Relaxed structures from a DFT study of Cu on Si's site at the Si core of the basal 30° Shockley partial in SiC (P63mc)

They can include metastable forms and reference structures, such as a clean host or a free molecule. Learned potentials proposed many of the starting structures, and made any amorphous part.

The defect in the dipole's cell (C448CuSi447, charge -1), relaxed in r2SCAN:
896
Lattice="19.1785 -20.1684 -0.681 18.2296 20.1684 0.7312 0 0 12.3107" pbc="T T T"
C 20.709 -0.313 0.026
C 25.912 -0.331 0.039
Si 11.869 0.265 0.05
Si 17.148 0.311 0.04
Si 20.821 -2.201 0.144
C 15.396 -0.33 0.093
C 17.272 -17.956 0.182
Si 20.834 -17.333 0.188
C 20.888 -15.443 0.243
C 20.896 -5.355 0.247
Si 19.107 -4.729 0.234
C 19.052 -2.834 0.166
C 24.427 -2.823 0.201
Si 15.492 -2.219 0.198
Si 26.222 -2.134 0.227
C 15.555 -15.432 0.278
Si 19.113 -14.809 0.253
C 19.142 -12.914 0.287
C 24.502 -12.929 0.312
Si 15.585 -12.288 0.321
Si 20.925 -12.291 0.289
C 15.594 -10.402 0.324
C 20.932 -10.4 0.302
Si 17.37 -9.772 0.301
Si 22.714 -9.764 0.323
C 17.362 -7.879 0.286
C 22.706 -7.865 0.319
Si 15.583 -7.26 0.3
Si 20.919 -7.245 0.286
C 15.563 -5.375 0.275
Si 13.782 -4.756 0.314
Si 24.469 -4.703 0.284
C 13.742 -2.862 0.279
Si 10.25 -2.318 0.338
C 13.808 -12.9 0.362
C 10.258 -10.388 0.429
C 26.288 -10.407 0.383
Si 12.037 -9.774 0.375
Si 28.071 -9.769 0.449
C 12.033 -7.891 0.357
Si 10.253 -7.286 0.418
Si 26.284 -7.214 0.392
C 10.249 -5.413 0.422
C 26.277 -5.31 0.361
C 28.066 -7.861 0.474
Si 8.479 -4.785 0.496
Si 29.886 -4.698 0.536
C 8.486 -2.906 0.535
C 31.669 -5.352 0.589
C 29.93 -2.814 0.596
Si 4.997 -2.222 0.648
Si 8.667 0.247 0.591
C 3.219 -2.845 0.661
Si 31.735 -2.181 0.674
C 5.073 -0.328 0.746
C 31.872 -0.29 0.824
Si 3.324 0.312 0.772
Si 35.418 0.321 0.826
Si 30.106 0.356 0.804
C 3.426 2.202 0.868
Si 7.05 2.787 0.936
Si 33.739 2.845 0.948
C 8.848 2.114 0.989
C 30.223 2.254 1.009
C 7.091 4.684 0.994
Si 5.303 5.337 0.961
Si 7.112 7.859 1.039
Si 28.494 2.971 1.111
Si 10.699 5.296 1.122
Si 32.017 5.376 1.062
C 10.691 7.21 1.123
C 28.5 4.841 1.18
Si 26.716 5.42 1.244
C 26.71 7.302 1.238
Si 12.473 7.853 1.206
Si 28.49 7.903 1.175
C 12.465 9.752 1.214
Si 24.927 10.399 1.23
C 24.928 12.281 1.224
Si 12.47 12.925 1.243
C 24.985 2.255 1.333
C 12.499 4.683 1.26
C 23.179 4.757 1.332
Si 16.079 5.349 1.332
C 16.053 7.246 1.285
C 21.383 7.266 1.315
Si 17.829 7.876 1.307
Si 23.154 7.897 1.289
C 17.818 9.766 1.293
C 23.149 9.779 1.269
Si 14.248 10.39 1.26
Si 19.597 10.399 1.294
C 14.252 12.29 1.278
C 19.603 12.293 1.299
Si 17.826 12.916 1.306
Si 23.158 12.908 1.27
C 17.851 14.805 1.335
C 23.173 14.792 1.3
Si 16.077 15.44 1.331
Si 21.408 15.431 1.334
C 14.342 2.189 1.428
C 19.706 2.215 1.44
Si 12.526 2.786 1.357
Si 17.921 2.836 1.436
Si 23.224 2.867 1.385
C 17.866 4.726 1.365
Si 21.406 5.373 1.351
C 16.129 17.334 1.39
Si 17.918 17.964 1.409
Si 19.808 0.319 1.549
Si 25.041 0.354 1.474
C 18.002 19.859 1.487
C 18.059 -0.322 1.584
C 23.314 -0.301 1.571
Si 14.454 0.298 1.606
C 19.932 -17.959 1.713
Si 18.166 -17.329 1.729
C 16.393 -2.846 1.737
C 21.724 -2.827 1.707
Si 18.151 -2.211 1.693
Si 23.499 -2.186 1.699
C 12.664 -0.352 1.698
C 18.217 -15.439 1.786
Si 16.447 -14.805 1.816
Si 21.793 -14.816 1.792
C 21.819 -12.917 1.825
Si 18.252 -12.29 1.831
Si 23.606 -12.295 1.848
C 18.261 -10.401 1.839
Si 20.039 -9.768 1.838
C 14.695 -7.879 1.848
C 20.031 -7.873 1.827
Si 18.249 -7.253 1.818
C 18.225 -5.365 1.784
C 23.578 -5.343 1.827
Si 16.442 -4.739 1.796
Si 21.781 -4.72 1.782
C 27.19 -2.747 1.834
Si 12.829 -2.234 1.81
C 16.473 -12.911 1.85
Si 12.926 -12.273 1.913
C 12.929 -10.394 1.906
C 23.61 -10.399 1.869
Si 14.703 -9.77 1.866
Si 25.394 -9.762 1.913
C 25.387 -7.853 1.921
Si 12.914 -7.266 1.884
Si 23.597 -7.234 1.864
C 12.894 -5.378 1.869
Si 11.114 -4.758 1.945
Si 27.182 -4.664 1.908
Si 9.365 -9.774 1.976
C 9.362 -7.897 1.963
Si 7.589 -7.277 2.023
Si 28.963 -7.226 2.03
C 7.597 -5.4 2.045
C 28.969 -5.326 2.046
C 11.067 -2.831 1.952
Si 5.838 -4.75 2.104
Si 32.575 -4.717 2.148
Si 7.665 -2.259 2.116
Si 29.018 -2.161 2.106
C 5.876 -2.856 2.161
C 32.627 -2.822 2.212
Si 2.345 -2.209 2.211
C 7.827 -0.368 2.195
Si 34.424 -2.198 2.254
C 2.42 -0.314 2.288
Si 0.665 0.319 2.308
Si 6.025 0.286 2.275
C 29.181 -0.27 2.354
C 34.516 -0.304 2.353
Si 32.75 0.333 2.374
Si 27.545 0.546 2.364
C 6.126 2.174 2.442
Si 4.344 2.819 2.425
C 32.85 2.222 2.485
Si 31.095 2.864 2.542
C 4.395 4.712 2.484
Si 9.782 2.726 2.62
C 9.792 4.644 2.625
C 31.13 4.756 2.61
Si 8.002 5.308 2.558
C 8.008 7.219 2.583
C 27.6 2.348 2.682
Si 29.374 5.424 2.695
C 29.381 7.304 2.709
Si 9.793 7.849 2.652
C 9.787 9.753 2.678
Si 11.569 10.393 2.744
Si 25.837 2.92 2.83
C 25.826 4.794 2.806
Si 13.397 5.329 2.801
C 13.376 7.23 2.761
C 24.043 7.284 2.826
Si 15.155 7.866 2.812
Si 25.819 7.903 2.781
C 15.144 9.759 2.806
C 20.486 9.771 2.832
C 25.815 9.779 2.761
Si 16.925 10.395 2.829
Si 22.262 10.403 2.812
C 11.568 12.298 2.768
C 16.93 12.292 2.84
C 22.267 12.292 2.812
Si 15.15 12.917 2.826
Si 20.494 12.915 2.838
C 11.608 2.135 2.899
C 22.351 2.231 2.948
C 15.192 4.713 2.872
C 20.526 4.737 2.903
Si 18.747 5.361 2.896
Si 24.054 5.397 2.852
C 18.721 7.256 2.854
Si 20.494 7.885 2.85
C 15.175 14.809 2.855
C 20.515 14.802 2.867
Si 18.747 15.436 2.883
C 18.794 17.33 2.938
C 26.027 -0.256 3.039
C 17.039 2.206 2.985
Si 15.242 2.823 2.956
Si 20.577 2.847 2.966
C 15.405 -0.334 3.138
C 20.687 -0.313 3.115
Si 17.152 0.31 3.099
Si 22.432 0.334 3.076
C 19.047 -2.835 3.248
Si 20.813 -2.2 3.225
C 17.272 -17.955 3.258
Si 20.836 -17.333 3.264
C 20.889 -15.443 3.321
Si 19.114 -14.809 3.33
C 15.563 -5.375 3.349
C 20.894 -5.356 3.328
Si 19.104 -4.73 3.313
C 13.743 -2.867 3.335
C 24.439 -2.795 3.277
Si 15.493 -2.223 3.263
Si 26.227 -2.132 3.297
Si 11.794 0.254 3.298
C 15.556 -15.432 3.355
C 13.81 -12.901 3.439
C 19.142 -12.913 3.364
C 24.5 -12.926 3.389
Si 15.586 -12.287 3.397
Si 20.926 -12.291 3.366
C 15.594 -10.402 3.398
C 20.932 -10.4 3.38
Si 17.37 -9.772 3.378
Si 22.714 -9.765 3.402
C 12.033 -7.891 3.434
C 17.363 -7.879 3.362
C 22.704 -7.867 3.398
Si 15.583 -7.261 3.377
Si 20.918 -7.245 3.365
C 26.277 -5.309 3.441
Si 13.784 -4.758 3.386
Si 24.475 -4.695 3.362
C 10.256 -10.386 3.507
C 26.288 -10.407 3.462
Si 12.037 -9.774 3.451
Si 28.07 -9.77 3.527
Si 10.253 -7.287 3.486
Si 26.283 -7.215 3.47
C 10.248 -5.415 3.493
C 28.065 -7.86 3.552
Si 8.476 -4.791 3.585
Si 29.884 -4.691 3.612
C 8.474 -2.917 3.646
Si 10.229 -2.317 3.599
C 31.666 -5.346 3.665
C 3.22 -2.844 3.732
C 29.919 -2.787 3.668
Si 4.998 -2.222 3.717
Si 31.733 -2.183 3.751
C 5.083 -0.327 3.789
Si 3.329 0.311 3.829
Si 8.594 0.262 3.841
C 31.824 -0.288 3.894
Si 35.419 0.322 3.899
C 3.429 2.201 3.943
Si 30.061 0.37 3.954
Si 7.037 2.802 4.021
Si 33.739 2.847 4.024
Si 5.3 5.342 4.04
C 8.813 2.138 4.085
C 30.196 2.248 4.086
C 7.083 4.694 4.073
Si 32.02 5.376 4.139
Si 7.111 7.859 4.117
C 10.219 -0.507 4.161
Si 28.464 2.919 4.217
C 28.482 4.797 4.24
Si 10.701 5.296 4.197
C 10.691 7.21 4.199
C 12.504 4.687 4.332
Si 26.711 5.414 4.324
C 26.711 7.296 4.314
Si 12.474 7.852 4.283
Si 28.488 7.908 4.252
C 12.465 9.752 4.292
C 23.15 9.777 4.346
Si 14.248 10.391 4.338
Si 24.927 10.4 4.307
C 24.929 12.283 4.301
Si 12.468 12.927 4.32
Si 23.158 12.909 4.346
C 24.994 2.262 4.408
Si 12.539 2.796 4.429
C 17.865 4.725 4.444
C 23.182 4.755 4.41
Si 16.078 5.348 4.41
Si 21.406 5.373 4.428
C 16.052 7.245 4.364
C 21.384 7.266 4.392
Si 17.829 7.876 4.385
Si 23.155 7.896 4.366
C 17.818 9.765 4.371
Si 19.597 10.399 4.372
C 14.251 12.292 4.356
C 19.602 12.293 4.377
Si 17.826 12.916 4.384
C 17.851 14.805 4.412
C 23.173 14.793 4.372
Si 16.077 15.44 4.408
Si 21.409 15.431 4.409
Si 25.101 0.371 4.538
C 14.359 2.191 4.5
C 19.703 2.215 4.522
Si 17.917 2.835 4.516
Si 23.222 2.866 4.463
C 16.131 17.334 4.465
Si 17.919 17.964 4.486
C 23.355 -0.29 4.615
Si 19.795 0.319 4.633
C 18.002 19.859 4.565
C 18.039 -0.321 4.668
Si 14.539 0.297 4.669
C 19.936 -17.96 4.789
Si 18.168 -17.329 4.805
C 16.382 -2.843 4.816
C 21.73 -2.822 4.782
Si 18.143 -2.21 4.773
Si 23.503 -2.176 4.777
C 12.849 -0.367 4.755
C 18.218 -15.438 4.863
Si 16.448 -14.804 4.893
Si 21.789 -14.812 4.871
C 16.473 -12.91 4.928
C 21.818 -12.915 4.903
Si 18.252 -12.289 4.909
Si 23.606 -12.295 4.927
C 18.26 -10.401 4.916
C 23.61 -10.399 4.947
Si 14.707 -9.777 4.943
Si 20.039 -9.768 4.916
C 14.706 -7.893 4.925
C 20.029 -7.873 4.905
Si 18.246 -7.253 4.897
Si 23.597 -7.232 4.94
C 12.928 -5.418 4.946
C 18.221 -5.364 4.863
C 23.579 -5.339 4.901
Si 16.437 -4.737 4.875
Si 21.783 -4.718 4.859
C 27.189 -2.735 4.908
Si 12.875 -2.261 4.884
Si 12.925 -12.275 4.988
C 12.928 -10.395 4.983
Si 25.393 -9.762 4.991
C 9.364 -7.889 5.041
C 25.386 -7.852 4.999
Si 12.93 -7.286 4.962
Si 11.154 -4.838 5.019
Si 27.184 -4.66 4.985
C 11.168 -3.008 5.022
Si 9.366 -9.77 5.054
Si 7.588 -7.278 5.102
Si 28.963 -7.224 5.107
C 7.589 -5.405 5.125
C 28.971 -5.32 5.121
Si 5.828 -4.756 5.182
Si 32.577 -4.719 5.225
C 5.843 -2.869 5.241
Si 7.601 -2.252 5.198
Si 29.015 -2.143 5.208
C 32.63 -2.824 5.283
Si 2.353 -2.209 5.288
Si 34.427 -2.199 5.327
C 7.615 -0.358 5.295
C 2.439 -0.314 5.363
C 34.517 -0.304 5.418
Si 0.675 0.318 5.382
Si 5.929 0.303 5.366
Si 32.757 0.334 5.44
C 29.148 -0.255 5.481
C 6.102 2.188 5.522
Si 4.333 2.831 5.505
C 32.845 2.223 5.554
Si 31.091 2.865 5.624
C 4.389 4.719 5.562
Si 8.003 5.309 5.635
Si 9.801 2.74 5.688
C 9.798 4.652 5.702
C 31.128 4.755 5.682
C 8.009 7.22 5.661
Si 9.794 7.848 5.729
C 27.589 2.372 5.779
Si 29.369 5.415 5.76
C 13.375 7.228 5.839
C 29.378 7.295 5.776
C 9.788 9.752 5.755
C 25.816 9.78 5.838
Si 11.569 10.393 5.821
C 11.568 12.3 5.845
C 10.245 -0.515 5.901
Si 25.837 2.928 5.916
C 25.822 4.799 5.887
Si 13.395 5.325 5.883
Si 24.053 5.399 5.932
C 18.722 7.255 5.931
C 24.043 7.285 5.904
Si 15.154 7.865 5.89
Si 20.496 7.884 5.928
Si 25.82 7.903 5.859
C 15.143 9.759 5.884
C 20.486 9.771 5.909
Si 16.925 10.395 5.907
Si 22.263 10.402 5.889
C 16.93 12.291 5.918
C 22.268 12.292 5.889
Si 15.15 12.917 5.904
Si 20.495 12.915 5.916
C 15.175 14.808 5.932
C 20.517 14.803 5.945
C 11.639 2.154 5.958
C 22.362 2.23 6.027
Si 15.238 2.823 6.037
Si 20.583 2.846 6.044
C 15.191 4.712 5.953
C 20.53 4.736 5.98
Si 18.749 5.36 5.974
Si 18.748 15.437 5.96
C 18.798 17.331 6.015
C 25.944 -0.287 6.081
Si 22.461 0.334 6.143
C 17.037 2.206 6.068
C 20.709 -0.312 6.185
Si 11.87 0.265 6.205
Si 17.148 0.311 6.199
Si 27.586 0.554 6.154
C 17.271 -17.955 6.331
Si 20.834 -17.333 6.343
C 19.051 -2.834 6.322
Si 20.819 -2.2 6.301
C 15.396 -0.33 6.25
C 15.555 -15.431 6.429
C 20.888 -15.443 6.399
Si 19.113 -14.809 6.408
C 19.142 -12.913 6.442
Si 20.926 -12.29 6.444
C 17.362 -7.879 6.442
Si 20.919 -7.244 6.442
C 15.562 -5.375 6.43
C 20.896 -5.355 6.404
Si 19.106 -4.729 6.39
Si 24.472 -4.697 6.441
C 13.742 -2.862 6.434
C 24.429 -2.803 6.354
Si 15.492 -2.219 6.354
Si 26.208 -2.14 6.371
C 13.808 -12.9 6.515
C 24.502 -12.929 6.467
Si 15.585 -12.287 6.476
C 15.593 -10.402 6.479
C 20.932 -10.399 6.458
C 26.288 -10.406 6.539
Si 12.037 -9.774 6.531
Si 17.369 -9.772 6.457
Si 22.714 -9.764 6.479
C 12.033 -7.891 6.512
C 22.705 -7.864 6.476
Si 15.583 -7.26 6.456
Si 26.284 -7.212 6.548
C 26.278 -5.303 6.518
Si 13.782 -4.756 6.469
Si 10.25 -2.318 6.494
C 10.257 -10.389 6.582
Si 28.071 -9.769 6.604
C 28.066 -7.858 6.628
Si 10.253 -7.286 6.574
C 10.249 -5.413 6.578
C 31.671 -5.35 6.743
Si 8.479 -4.785 6.651
Si 29.891 -4.696 6.69
C 8.486 -2.906 6.69
C 29.937 -2.8 6.74
Si 8.667 0.247 6.747
C 3.219 -2.844 6.816
Si 4.997 -2.222 6.803
Si 31.751 -2.189 6.828
C 5.073 -0.328 6.901
Si 3.324 0.312 6.927
C 31.883 -0.295 6.964
Si 30.144 0.347 7.037
Si 35.421 0.322 6.972
C 3.426 2.202 7.024
C 8.848 2.114 7.144
Si 7.05 2.787 7.091
Si 33.739 2.847 7.099
C 7.091 4.684 7.149
Si 5.303 5.337 7.117
C 30.206 2.246 7.164
Si 32.018 5.376 7.217
Si 7.112 7.859 7.195
Si 28.482 2.969 7.302
C 28.493 4.828 7.317
Si 10.699 5.296 7.278
C 10.691 7.21 7.279
Si 28.489 7.904 7.328
C 12.499 4.683 7.416
Si 26.713 5.417 7.406
C 16.054 7.245 7.441
C 26.71 7.298 7.392
Si 12.473 7.853 7.361
Si 23.157 7.895 7.446
C 12.465 9.753 7.369
C 17.818 9.765 7.448
C 23.15 9.776 7.424
Si 14.248 10.391 7.416
Si 19.597 10.399 7.449
Si 24.927 10.398 7.385
C 14.252 12.291 7.434
C 24.928 12.281 7.379
Si 12.47 12.925 7.399
Si 23.158 12.908 7.425
C 25.005 2.252 7.493
Si 12.526 2.786 7.513
Si 23.232 2.862 7.547
C 17.868 4.726 7.521
C 23.185 4.752 7.489
Si 16.08 5.349 7.487
Si 21.409 5.371 7.507
C 21.385 7.264 7.47
Si 17.83 7.876 7.463
C 19.603 12.293 7.454
Si 17.826 12.916 7.461
C 17.851 14.805 7.489
C 23.173 14.792 7.455
Si 16.078 15.44 7.485
Si 21.408 15.431 7.489
C 16.131 17.335 7.54
Si 25.087 0.351 7.638
C 14.342 2.189 7.584
C 19.71 2.215 7.599
Si 17.923 2.836 7.593
Si 17.919 17.964 7.562
C 18.004 19.86 7.636
C 18.064 -0.321 7.743
C 23.351 -0.298 7.71
Si 19.816 0.32 7.71
Si 14.454 0.298 7.762
C 19.931 -17.959 7.867
Si 18.165 -17.329 7.883
C 18.216 -15.439 7.94
Si 21.792 -14.816 7.948
C 18.225 -5.364 7.941
Si 21.783 -4.718 7.937
C 16.395 -2.846 7.893
C 21.731 -2.823 7.862
Si 18.153 -2.21 7.85
Si 23.506 -2.183 7.864
C 12.664 -0.352 7.853
Si 16.446 -14.805 7.971
C 16.472 -12.911 8.005
C 21.819 -12.917 7.981
Si 18.252 -12.29 7.986
Si 23.607 -12.295 8.004
C 18.26 -10.401 7.994
C 23.61 -10.399 8.024
Si 14.703 -9.77 8.021
Si 20.039 -9.768 7.994
C 14.695 -7.879 8.003
C 20.03 -7.873 7.982
Si 12.914 -7.266 8.04
Si 18.248 -7.252 7.974
Si 23.598 -7.231 8.019
C 12.894 -5.379 8.024
C 23.581 -5.337 7.981
Si 16.442 -4.739 7.952
C 27.207 -2.723 7.981
Si 12.829 -2.234 7.966
Si 12.925 -12.273 8.066
C 12.929 -10.394 8.06
Si 9.365 -9.776 8.131
Si 25.394 -9.761 8.069
C 9.362 -7.898 8.118
C 25.387 -7.851 8.076
Si 11.114 -4.758 8.1
Si 27.19 -4.654 8.063
C 11.067 -2.832 8.107
Si 7.589 -7.277 8.178
Si 28.964 -7.224 8.184
C 7.597 -5.4 8.2
C 28.974 -5.324 8.197
Si 5.837 -4.75 8.259
Si 32.579 -4.72 8.306
C 5.875 -2.856 8.316
Si 7.664 -2.26 8.272
Si 29.06 -2.16 8.29
C 7.826 -0.368 8.35
C 32.635 -2.826 8.364
Si 2.345 -2.209 8.366
Si 34.43 -2.199 8.407
C 2.419 -0.314 8.442
Si 6.025 0.286 8.43
C 34.537 -0.305 8.496
Si 0.664 0.318 8.461
Si 32.78 0.332 8.527
Si 27.658 0.548 8.534
C 29.299 -0.296 8.574
C 6.126 2.174 8.597
C 32.854 2.224 8.63
Si 4.343 2.819 8.581
C 4.395 4.712 8.639
Si 31.097 2.864 8.71
Si 8.002 5.308 8.713
C 8.009 7.22 8.739
Si 9.782 2.726 8.775
C 9.792 4.644 8.78
C 31.131 4.757 8.758
Si 29.373 5.423 8.848
Si 9.793 7.849 8.807
C 9.787 9.753 8.833
C 27.636 2.37 8.87
C 13.376 7.23 8.916
C 29.381 7.303 8.855
Si 25.821 7.901 8.938
C 25.816 9.778 8.916
Si 11.569 10.393 8.899
C 11.569 12.298 8.923
Si 25.868 2.911 9.006
C 15.193 4.713 9.027
C 25.833 4.789 8.964
Si 13.397 5.329 8.957
Si 24.061 5.393 9.012
C 18.722 7.255 9.009
C 24.045 7.281 8.982
Si 15.155 7.866 8.967
Si 20.496 7.883 9.006
C 15.144 9.758 8.961
C 20.486 9.77 8.987
Si 16.926 10.395 8.984
Si 22.263 10.402 8.967
C 16.931 12.291 8.995
C 22.267 12.291 8.967
Si 15.151 12.917 8.982
Si 20.494 12.915 8.994
C 15.177 14.808 9.01
C 20.515 14.802 9.022
Si 18.746 15.437 9.038
C 11.608 2.135 9.054
C 17.039 2.206 9.14
C 22.366 2.229 9.108
Si 15.242 2.824 9.111
Si 20.587 2.845 9.123
C 20.531 4.735 9.058
Si 18.75 5.359 9.052
C 18.793 17.331 9.093
C 26.077 -0.247 9.192
Si 22.47 0.333 9.237
C 15.405 -0.334 9.293
C 20.713 -0.311 9.27
Si 17.153 0.31 9.254
C 17.273 -17.956 9.412
Si 20.835 -17.334 9.419
C 19.053 -2.833 9.403
C 24.452 -2.789 9.431
Si 15.493 -2.222 9.419
Si 20.821 -2.199 9.382
C 15.555 -15.432 9.509
C 20.888 -15.443 9.476
Si 19.113 -14.81 9.486
C 19.142 -12.914 9.52
C 24.5 -12.926 9.545
Si 20.925 -12.291 9.521
C 20.932 -10.4 9.535
Si 17.37 -9.772 9.534
C 17.362 -7.879 9.518
Si 15.583 -7.261 9.533
Si 20.919 -7.245 9.52
C 15.563 -5.375 9.505
C 20.896 -5.355 9.482
Si 13.784 -4.758 9.542
Si 19.106 -4.728 9.469
Si 24.482 -4.69 9.518
C 13.743 -2.866 9.491
Si 26.249 -2.12 9.463
Si 11.793 0.254 9.454
C 13.808 -12.899 9.593
Si 15.585 -12.288 9.552
C 15.594 -10.402 9.554
C 26.288 -10.407 9.616
Si 12.037 -9.774 9.607
Si 22.714 -9.765 9.556
C 12.034 -7.891 9.59
C 22.704 -7.867 9.552
Si 10.253 -7.287 9.642
Si 26.285 -7.211 9.625
C 10.248 -5.415 9.648
C 26.282 -5.304 9.593
C 10.257 -10.388 9.661
Si 28.071 -9.769 9.682
C 28.067 -7.859 9.705
Si 8.476 -4.791 9.74
C 31.673 -5.356 9.821
Si 29.893 -4.702 9.77
C 8.474 -2.917 9.801
C 29.942 -2.823 9.823
Si 10.229 -2.317 9.754
C 3.219 -2.844 9.888
Si 4.998 -2.222 9.872
Si 31.747 -2.18 9.91
C 5.082 -0.327 9.944
C 31.906 -0.291 10.04
Si 3.327 0.311 9.984
Si 8.594 0.262 9.996
Si 30.144 0.344 10.131
Si 35.422 0.321 10.057
C 3.428 2.201 10.098
C 8.813 2.138 10.24
C 30.227 2.246 10.244
Si 7.036 2.802 10.176
Si 33.74 2.845 10.18
C 7.083 4.694 10.229
Si 5.3 5.342 10.195
C 10.219 -0.507 10.316
Si 32.018 5.376 10.294
Si 7.112 7.859 10.272
Si 28.489 2.923 10.412
C 28.498 4.817 10.389
Si 10.701 5.296 10.352
C 10.691 7.21 10.355
Si 12.474 7.852 10.438
Si 28.489 7.904 10.407
C 12.465 9.752 10.447
C 12.504 4.688 10.487
Si 26.72 5.41 10.486
C 16.053 7.245 10.518
C 21.385 7.265 10.547
C 26.711 7.297 10.469
Si 17.829 7.875 10.54
Si 23.156 7.896 10.522
C 17.818 9.765 10.526
C 23.15 9.778 10.5
Si 14.249 10.39 10.493
Si 19.597 10.399 10.527
Si 24.927 10.399 10.462
C 14.253 12.289 10.511
C 19.603 12.293 10.532
C 24.929 12.282 10.456
Si 12.472 12.923 10.477
Si 17.826 12.916 10.539
Si 23.158 12.909 10.501
C 23.173 14.793 10.528
C 25.017 2.26 10.575
Si 12.539 2.796 10.584
Si 23.244 2.86 10.625
C 17.866 4.724 10.598
C 23.186 4.752 10.566
Si 16.079 5.348 10.565
Si 21.411 5.37 10.584
C 17.851 14.805 10.568
Si 16.077 15.44 10.565
Si 21.408 15.431 10.565
C 16.13 17.335 10.622
Si 17.919 17.964 10.642
Si 25.178 0.373 10.743
C 14.358 2.191 10.655
C 19.705 2.214 10.675
Si 17.919 2.834 10.67
C 18.004 19.859 10.72
C 18.044 -0.32 10.821
C 23.395 -0.289 10.783
Si 14.539 0.297 10.824
Si 19.804 0.319 10.786
C 19.935 -17.961 10.945
C 21.738 -2.82 10.936
Si 18.146 -2.209 10.927
Si 23.52 -2.177 10.941
C 12.848 -0.367 10.91
Si 18.167 -17.331 10.962
C 18.217 -15.44 11.019
Si 16.446 -14.806 11.049
Si 21.789 -14.812 11.026
C 18.222 -5.364 11.018
Si 16.437 -4.737 11.03
Si 21.788 -4.716 11.013
C 16.384 -2.842 10.971
Si 12.874 -2.261 11.039
C 16.472 -12.911 11.083
C 21.818 -12.915 11.059
Si 12.924 -12.274 11.144
Si 18.251 -12.29 11.064
Si 23.606 -12.295 11.082
C 12.93 -10.394 11.139
C 18.26 -10.401 11.072
C 23.61 -10.399 11.102
Si 14.708 -9.777 11.099
Si 20.039 -9.769 11.071
Si 25.394 -9.761 11.146
C 14.706 -7.892 11.081
C 20.029 -7.873 11.06
Si 12.931 -7.286 11.117
Si 18.247 -7.252 11.052
Si 23.598 -7.233 11.093
C 12.928 -5.418 11.101
C 23.581 -5.343 11.052
Si 27.188 -4.65 11.142
C 27.201 -2.736 11.065
Si 9.366 -9.772 11.209
C 9.365 -7.89 11.197
C 25.388 -7.853 11.152
Si 11.154 -4.838 11.174
C 11.168 -3.008 11.177
Si 7.588 -7.278 11.257
Si 28.963 -7.224 11.263
C 7.589 -5.405 11.281
C 28.972 -5.327 11.278
Si 5.828 -4.756 11.338
Si 32.577 -4.72 11.383
C 5.843 -2.87 11.396
C 32.631 -2.826 11.446
Si 7.601 -2.252 11.353
Si 2.352 -2.209 11.444
Si 29.047 -2.119 11.353
C 7.614 -0.358 11.45
Si 34.426 -2.199 11.488
C 2.438 -0.314 11.52
Si 0.673 0.317 11.541
Si 5.928 0.302 11.521
C 29.313 -0.322 11.577
C 34.53 -0.306 11.584
Si 32.77 0.328 11.606
C 6.101 2.188 11.677
C 32.857 2.222 11.714
Si 4.333 2.831 11.661
C 4.388 4.719 11.717
Si 9.801 2.74 11.843
Si 31.102 2.866 11.779
C 31.132 4.759 11.839
Si 8.003 5.309 11.79
C 8.009 7.22 11.816
C 27.628 2.46 11.949
C 9.798 4.652 11.857
Si 29.371 5.419 11.919
C 29.38 7.301 11.935
Si 9.794 7.848 11.885
C 9.787 9.752 11.911
C 25.817 4.808 12.045
Si 13.395 5.325 12.038
C 13.375 7.228 11.995
Si 15.155 7.865 12.045
Si 25.819 7.902 12.014
C 15.144 9.758 12.039
C 25.816 9.781 11.994
Si 11.569 10.392 11.976
Si 22.263 10.403 12.044
C 11.569 12.297 12.001
C 22.268 12.293 12.044
C 10.245 -0.515 12.056
C 11.639 2.154 12.114
Si 25.887 2.919 12.08
C 15.191 4.712 12.107
C 20.529 4.736 12.134
Si 18.749 5.36 12.128
Si 24.057 5.402 12.088
C 18.722 7.255 12.086
C 24.04 7.29 12.06
Si 20.496 7.884 12.083
C 20.486 9.771 12.064
Si 16.925 10.394 12.062
C 16.931 12.291 12.073
Si 15.151 12.917 12.06
Si 20.495 12.916 12.071
C 15.176 14.808 12.088
C 20.517 14.803 12.1
Si 18.748 15.437 12.116
Cu 27.627 0.508 12.227
C 17.036 2.206 12.221
C 22.36 2.228 12.179
Si 15.238 2.823 12.192
Si 20.583 2.845 12.197
C 18.797 17.331 12.171
Si 22.465 0.332 12.298
